Relaxed crystal structures

Sm2Ti2O5S2 (I4/mmm), relaxed in PBE:
{"group": "I4/mmm", "cell": {"a": 3.836, "c": 23.237}, "sites": [["Sm", "4e", 0, 0, 0.3341], ["Ti", "4e", 0, 0, 0.0778], ["O", "2a", 0, 0, 0], ["O", "8g", 0, 0.5, 0.0974], ["S", "4e", 0, 0, 0.2042]]}

Y3V2N6 (I4/mmm), relaxed in PBE:
{"group": "I4/mmm", "cell": {"a": 3.806, "c": 18.75}, "sites": [["Y", "2a", 0, 0, 0], ["Y", "4e", 0, 0, 0.1767], ["V", "4e", 0, 0, 0.3965], ["N", "8g", 0, 0.5, 0.0849], ["N", "4e", 0, 0, 0.3009]]}

V5N2H4 (I4/mmm), relaxed in PBE:
{"group": "I4/mmm", "cell": {"a": 2.921, "c": 20.285}, "sites": [["V", "2a", 0, 0, 0], ["V", "4e", 0, 0, 0.3955], ["V", "4e", 0, 0, 0.2019], ["N", "4e", 0, 0, 0.3012], ["H", "8g", 0, 0.5, 0.0526]]}

V5C2H4 (I4/mmm), relaxed in PBE:
{"group": "I4/mmm", "cell": {"a": 2.936, "c": 20.517}, "sites": [["V", "2a", 0, 0, 0], ["V", "4e", 0, 0, 0.3973], ["V", "4e", 0, 0, 0.2037], ["C", "4e", 0, 0, 0.3016], ["H", "8g", 0, 0.5, 0.0518]]}

V3Cr2C2H4 (I4/mmm), relaxed in PBE:
{"group": "I4/mmm", "cell": {"a": 2.935, "c": 19.99}, "sites": [["V", "2a", 0, 0, 0], ["Cr", "4e", 0, 0, 0.3984], ["V", "4e", 0, 0, 0.2016], ["C", "4e", 0, 0, 0.3019], ["H", "8g", 0, 0.5, 0.0532]]}

V3Cr2C2H4 (I4/mmm), no spin, relaxed in PBE:
{"group": "I4/mmm", "cell": {"a": 2.934, "c": 19.724}, "sites": [["V", "2a", 0, 0, 0], ["Cr", "4e", 0, 0, 0.399], ["V", "4e", 0, 0, 0.2004], ["C", "4e", 0, 0, 0.3024], ["H", "8g", 0, 0.5, 0.0542]]}

Ti2V3N2H4 (I4/mmm), relaxed in PBE:
{"group": "I4/mmm", "cell": {"a": 2.999, "c": 20.227}, "sites": [["V", "2a", 0, 0, 0], ["V", "4e", 0, 0, 0.3996], ["Ti", "4e", 0, 0, 0.2008], ["N", "4e", 0, 0, 0.3027], ["H", "8g", 0, 0.5, 0.0506]]}
